Relaxed crystal structures

Bi2TeSe2 (P3m1), relaxed in r2SCAN+rVV10:
{"group": "P3m1", "cell": {"a": 4.213, "c": 10.227}, "sites": [["Se", "1a", 0, 0, 0.5], ["Bi", "1b", "1/3", "2/3", 0.6874], ["Te", "1c", "2/3", "1/3", 0.8627], ["Bi", "1c", "2/3", "1/3", 0.3163], ["Se", "1b", "1/3", "2/3", 0.1674]]}

Bi2TeSe2 (P3m1), relaxed in r2SCAN+rVV10:
{"group": "P3m1", "cell": {"a": 8.421, "c": 10.345}, "sites": [["Se", "1a", 0, 0, 0.5], ["Se", "3d", 0.4991, 0.5009, 0.4923], ["Bi", "1c", "2/3", "1/3", 0.6804], ["Bi", "3d", 0.1693, 0.8307, 0.6781], ["Te", "3d", 0.8336, 0.1664, 0.8515], ["Se", "1b", "1/3", "2/3", 0.8285], ["Bi", "1b", "1/3", "2/3", 0.3107], ["Bi", "3d", 0.8363, 0.1637, 0.3118], ["Te", "1c", "2/3", "1/3", 0.1422], ["Se", "3d", 0.1655, 0.8345, 0.1628]]}

Bi2TeSe2 (P-3m1), relaxed in r2SCAN+rVV10:
{"group": "P-3m1", "cell": {"a": 4.228, "c": 10.188}, "sites": [["Te", "1b", 0, 0, 0.5], ["Bi", "2d", "1/3", "2/3", 0.7083], ["Se", "2d", "2/3", "1/3", 0.8555]]}
